Relaxed surfaces of Ni2NbGa (Fm-3m)

Miller indices refer to the conventional cell with roughly a = 5.9 Å. A slab's termination, or an adsorbate's site, needn't be the most stable one. Unless it was free, the lattice is the bulk crystal's, which may come from another functional.

A (110) slab (4 Ga, 4 Nb and 8 Ni atoms), relaxed in RPBE:
16
Lattice="4.2666 0 0 0 6.0339 0 0 0 21.1799" pbc="T T F"
Nb 0 0 7.329
Ga 0 3.017 7.361
Ni 2.133 1.45 7.56
Ni 2.133 4.584 7.56
Ni 0 1.412 9.379
Ni 0 4.622 9.379
Nb 2.133 3.017 9.532
Ga 2.133 0 9.652
Ga 0 3.017 11.528
Nb 0 0 11.648
Ni 2.133 1.605 11.801
Ni 2.133 4.429 11.801
Ni 0 1.567 13.62
Ni 0 4.467 13.62
Ga 2.133 0 13.819
Nb 2.133 3.017 13.851

A (110) slab with CO added as an adsorbate (1 C, 8 Ga, 8 Nb, 16 Ni and 1 O atoms), relaxed in RPBE with the first 16 atoms held:
34
Lattice="4.2666 6.0339 0 -4.2666 6.0339 0 0 0 21.1799" pbc="T T F"
Nb 0 0 6.079
Ga 0 3.017 6.111
Nb 0 6.034 6.079
Ga 0 9.051 6.111
Ni -2.133 4.584 6.31
Ni 2.133 4.584 6.31
Ni -2.133 7.484 6.31
Ni 2.133 7.484 6.31
Ni 0 1.412 8.129
Ni 0 4.622 8.129
Ni 0 7.446 8.129
Ni 0 10.656 8.129
Nb -2.133 3.017 8.282
Nb 2.133 3.017 8.282
Ga -2.133 6.034 8.402
Ga 2.133 6.034 8.402
Ga -0.021 3.02 10.318
Ga -0.004 9.047 10.293
Nb -0.006 6.085 10.375
Nb -0.008 12.015 10.371
Ni 2.088 4.414 10.486
Ni -2.184 7.652 10.486
Ni -2.109 4.398 10.57
Ni 2.16 7.675 10.573
Ni 0.012 1.279 12.426
Ni 0.013 4.78 12.448
Ni 0.029 7.65 12.386
Ni 0.027 10.449 12.379
Ga 2.157 5.993 12.528
Ga -2.119 6.079 12.526
Nb 1.98 3.019 12.646
Nb -2.07 3.02 12.765
C 0.126 3.024 13.629
O -0.863 3.029 14.485
